Relaxed structures: amorphous Sn75Ga16In9 oxide

A learned potential made each cell by melting and quenching, and DFT then relaxed it at 0 K.

A cell of the glass, with its volume free (Ga5In3O64Sn26), relaxed in r2SCAN+rVV10:
98
Lattice="10.7747 0 0 0 10.7747 0 0 0 10.7747" pbc="T T T"
O 10.273 8.744 0.065
O 8.857 2.617 0.185
Sn 2.814 3.709 0.214
O 3.287 0.135 0.251
O 6.248 3.927 0.391
Sn 2.86 6.901 0.451
Sn 6.565 8.711 0.523
O 0.137 0.35 0.741
O 8.501 5.639 0.708
O 4.968 7.53 1.28
Sn 4.645 1.008 1.398
O 1.309 2.835 1.378
Ga 9.482 9.855 1.362
O 4.086 2.916 1.485
O 2.354 5.18 1.501
Sn 10.242 2.041 1.591
O 10.614 6.516 1.632
O 8.044 8.577 1.928
O 5.983 10.276 1.916
O 8.801 0.69 2.226
Ga 6.102 4.081 2.159
O 2.561 7.658 2.335
Sn 9.154 5.43 2.602
O 6.186 2.207 2.719
Ga 1.315 4.177 2.744
O 10.731 9.35 2.676
O 10.149 3.723 2.754
O 4.782 5.057 3.111
Sn 0.672 7.5 3.174
Sn 7.16 0.535 3.287
O 3.91 0.97 3.332
O 7.467 4.728 3.3
Sn 4.399 7.108 3.269
Ga 7.927 8.189 3.768
O 0.04 1.397 3.866
O 0.791 5.645 3.87
O 9.248 6.923 3.939
In 4.226 3.021 4.094
O 6.325 7.307 4.064
O 2.237 3.608 4.285
O 4.1 8.827 4.431
Sn 0.422 10.244 4.398
O 8.318 9.859 4.508
O 0.88 8.383 4.894
O 6.217 0.36 5.017
O 3.261 6.472 5.019
Sn 4.186 0.008 5.091
In 6.8 5.602 5.212
O 2.145 0.019 5.33
O 5.673 3.842 5.429
Sn 1.743 5.148 5.572
O 8.335 1.842 5.726
Sn 10.347 2.181 5.674
O 4.059 1.862 5.949
O 10.601 4.134 5.898
O 10.322 0.002 6.189
Sn 3.764 7.97 6.308
Sn 7.877 10.772 6.427
O 7.965 4.36 6.494
O 8.162 6.888 6.585
O 5.469 6.753 6.806
O 4.712 9.668 6.819
Sn 6.598 2.881 6.925
O 1.125 2.006 6.97
O 2.997 4.497 6.977
O 0.694 6.224 6.954
Sn 9.546 5.517 7.055
O 2.046 8.86 7.151
Sn 1.424 10.77 7.262
O 6.43 0.952 7.606
Sn 3.079 2.583 7.591
O 7.841 9.242 7.671
O 3.316 6.956 8.049
Sn 6.931 7.511 8.142
O 3.079 0.656 8.235
O 4.961 3.379 8.175
Sn 4.502 5.352 8.255
O 8.956 0.628 8.364
Sn 1.406 7.508 8.463
O 10.175 7.803 8.475
O 7.608 3.017 8.706
In 4.866 10.585 8.778
O 6.415 5.714 8.95
O 0.606 10.311 9.009
O 9.343 5.279 9.055
Sn 9.415 9.567 9.111
O 2.203 3.03 9.32
O 5.648 8.746 9.459
Sn 7.703 1.355 9.817
O 7.98 7.737 9.937
Sn 7.705 4.489 10.038
O 1.1 6.261 10.04
O 3.787 5.396 10.164
O 2.315 8.542 10.16
O 5.769 0.989 10.342
Sn 9.901 6.781 10.454
Ga 1.607 10.295 10.637
O 8.107 10.27 10.634
